Relaxed structures: BaYCu2Ge2

In BaYCu2Ge2, every Ge atom was replaced by Si or Pb. Each began in the structure of BaYCu2Ge2, and the atoms and the lattice relaxed within its symmetry.

BaYCu2Ge2 (P-3m1), relaxed in PBEsol (Quantum ESPRESSO):
{"group": "P-3m1", "cell": {"a": 4.322, "c": 7.935}, "sites": [["Ba", "1a", 0, 0, 0], ["Cu", "2d", "1/3", "2/3", 0.3152], ["Ge", "2d", "1/3", "2/3", 0.7012], ["Y", "1b", 0, 0, 0.5]]}

BaYCu2Ge2 (P-3m1), relaxed in LDA (GPAW):
{"group": "P-3m1", "cell": {"a": 4.28, "c": 7.868}, "sites": [["Ba", "1a", 0, 0, 0], ["Cu", "2d", "1/3", "2/3", 0.3159], ["Ge", "2d", "1/3", "2/3", 0.7012], ["Y", "1b", 0, 0, 0.5]]}

BaYCu2Ge2 (P-3m1), relaxed in revTPSS (VASP):
{"group": "P-3m1", "cell": {"a": 4.36, "c": 7.911}, "sites": [["Ba", "1a", 0, 0, 0], ["Cu", "2d", "1/3", "2/3", 0.3191], ["Ge", "2d", "1/3", "2/3", 0.6997], ["Y", "1b", 0, 0, 0.5]]}

BaYCu2Ge2 (P-3m1), relaxed in MS-B86bl (VASP):
{"group": "P-3m1", "cell": {"a": 4.368, "c": 8.078}, "sites": [["Ba", "1a", 0, 0, 0], ["Cu", "2d", "1/3", "2/3", 0.3159], ["Ge", "2d", "1/3", "2/3", 0.7], ["Y", "1b", 0, 0, 0.5]]}

BaYCu2Si2 (P-3m1), relaxed in PBEsol (Quantum ESPRESSO):
{"group": "P-3m1", "cell": {"a": 4.247, "c": 7.987}, "sites": [["Ba", "1a", 0, 0, 0], ["Cu", "2d", "1/3", "2/3", 0.311], ["Si", "2d", "1/3", "2/3", 0.6999], ["Y", "1b", 0, 0, 0.5]]}

BaYCu2Si2 (P-3m1), relaxed in LDA (GPAW):
{"group": "P-3m1", "cell": {"a": 4.208, "c": 7.935}, "sites": [["Ba", "1a", 0, 0, 0], ["Cu", "2d", "1/3", "2/3", 0.3115], ["Si", "2d", "1/3", "2/3", 0.7003], ["Y", "1b", 0, 0, 0.5]]}

BaYCu2Si2 (P-3m1), relaxed in MS-B86bl (VASP):
{"group": "P-3m1", "cell": {"a": 4.309, "c": 8.099}, "sites": [["Ba", "1a", 0, 0, 0], ["Cu", "2d", "1/3", "2/3", 0.3152], ["Si", "2d", "1/3", "2/3", 0.6996], ["Y", "1b", 0, 0, 0.5]]}

BaYCu2Pb2 (P-3m1), relaxed in PBEsol (Quantum ESPRESSO):
{"group": "P-3m1", "cell": {"a": 4.643, "c": 8.17}, "sites": [["Ba", "1a", 0, 0, 0], ["Cu", "2d", "1/3", "2/3", 0.3382], ["Pb", "2d", "1/3", "2/3", 0.7113], ["Y", "1b", 0, 0, 0.5]]}

BaYCu2Pb2 (P-3m1), relaxed in LDA (GPAW):
{"group": "P-3m1", "cell": {"a": 4.588, "c": 8.082}, "sites": [["Ba", "1a", 0, 0, 0], ["Cu", "2d", "1/3", "2/3", 0.3375], ["Pb", "2d", "1/3", "2/3", 0.7104], ["Y", "1b", 0, 0, 0.5]]}

BaYCu2Pb2 (P-3m1), relaxed in revTPSS (VASP):
{"group": "P-3m1", "cell": {"a": 4.668, "c": 8.195}, "sites": [["Ba", "1a", 0, 0, 0], ["Cu", "2d", "1/3", "2/3", 0.3403], ["Pb", "2d", "1/3", "2/3", 0.7108], ["Y", "1b", 0, 0, 0.5]]}

BaYCu2Pb2 (P-3m1), relaxed in MS-B86bl (VASP):
{"group": "P-3m1", "cell": {"a": 4.694, "c": 8.353}, "sites": [["Ba", "1a", 0, 0, 0], ["Cu", "2d", "1/3", "2/3", 0.3363], ["Pb", "2d", "1/3", "2/3", 0.7087], ["Y", "1b", 0, 0, 0.5]]}

BaYCu2Si2 (P-3m1), held on the lattice of BaYCu2Ge2, relaxed in r2SCAN (VASP):
{"group": "P-3m1", "cell": {"a": 4.348, "c": 8.127}, "sites": [["Ba", "1a", 0, 0, 0], ["Cu", "2d", "1/3", "2/3", 0.3143], ["Si", "2d", "1/3", "2/3", 0.6993], ["Y", "1b", 0, 0, 0.5]]}

BaYCu2Si2 (P-3m1), held on the lattice of BaYCu2Ge2, relaxed in PBEsol (Quantum ESPRESSO):
{"group": "P-3m1", "cell": {"a": 4.322, "c": 7.935}, "sites": [["Ba", "1a", 0, 0, 0], ["Cu", "2d", "1/3", "2/3", 0.3173], ["Si", "2d", "1/3", "2/3", 0.6959], ["Y", "1b", 0, 0, 0.5]]}

BaYCu2Si2 (P-3m1), held on the lattice of BaYCu2Ge2, relaxed in LDA (GPAW):
{"group": "P-3m1", "cell": {"a": 4.279, "c": 7.869}, "sites": [["Ba", "1a", 0, 0, 0], ["Cu", "2d", "1/3", "2/3", 0.3177], ["Si", "2d", "1/3", "2/3", 0.6965], ["Y", "1b", 0, 0, 0.5]]}

BaYCu2Si2 (P-3m1), held on the lattice of BaYCu2Ge2, relaxed in MS-B86bl (VASP):
{"group": "P-3m1", "cell": {"a": 4.368, "c": 8.076}, "sites": [["Ba", "1a", 0, 0, 0], ["Cu", "2d", "1/3", "2/3", 0.3193], ["Si", "2d", "1/3", "2/3", 0.6965], ["Y", "1b", 0, 0, 0.5]]}
